Relaxed crystal structures

Ti4Nb9 (I4/m), relaxed in r2SCAN:
{"group": "I4/m", "cell": {"a": 11.814, "c": 3.301}, "sites": [["Nb", "2a", 0, 0, 0], ["Ti", "8h", 0.2352, 0.8488, 0], ["Nb", "8h", 0.3813, 0.0721, 0], ["Nb", "8h", 0.459, 0.6915, 0]]}

Ti4Nb13 (I4/m), relaxed in r2SCAN:
{"group": "I4/m", "cell": {"a": 13.554, "c": 3.295}, "sites": [["Nb", "2a", 0, 0, 0], ["Ti", "8h", 0.2408, 0.9387, 0], ["Nb", "8h", 0.4648, 0.884, 0], ["Nb", "8h", 0.2884, 0.1741, 0], ["Nb", "8h", 0.355, 0.4146, 0]]}

TiNb4 (I4/m), relaxed in r2SCAN:
{"group": "I4/m", "cell": {"a": 10.397, "c": 6.606}, "sites": [["Nb", "2a", 0, 0, 0], ["Nb", "2b", 0, 0, 0.5], ["Nb", "4d", 0, 0.5, 0.25], ["Ti", "8h", 0.3, 0.9005, 0], ["Nb", "8h", 0.3984, 0.1959, 0], ["Nb", "16i", 0.198, 0.0996, 0.2526]]}

TiNb4 (I4/m), relaxed in PBEsol:
{"group": "I4/m", "cell": {"a": 7.283, "c": 3.265}, "sites": [["Ti", "2a", 0, 0, 0], ["Nb", "8h", 0.196, 0.3944, 0]]}

Ti4Nb9 (I4/m), relaxed in PBEsol:
{"group": "I4/m", "cell": {"a": 11.709, "c": 3.266}, "sites": [["Nb", "2a", 0, 0, 0], ["Nb", "8h", 0.2289, 0.8427, 0], ["Ti", "8h", 0.3823, 0.0785, 0], ["Nb", "8h", 0.4658, 0.6943, 0]]}

Ti5Nb8 (I4/m), relaxed in PBEsol:
{"group": "I4/m", "cell": {"a": 11.685, "c": 3.263}, "sites": [["Ti", "2a", 0, 0, 0], ["Nb", "8h", 0.2262, 0.8438, 0], ["Ti", "8h", 0.3853, 0.0825, 0], ["Nb", "8h", 0.4652, 0.6957, 0]]}

Ti4Nb13 (I4/m), relaxed in PBEsol:
{"group": "I4/m", "cell": {"a": 13.381, "c": 3.271}, "sites": [["Nb", "2a", 0, 0, 0], ["Nb", "8h", 0.2343, 0.944, 0], ["Nb", "8h", 0.4685, 0.8809, 0], ["Nb", "8h", 0.2944, 0.1794, 0], ["Ti", "8h", 0.3554, 0.4103, 0]]}
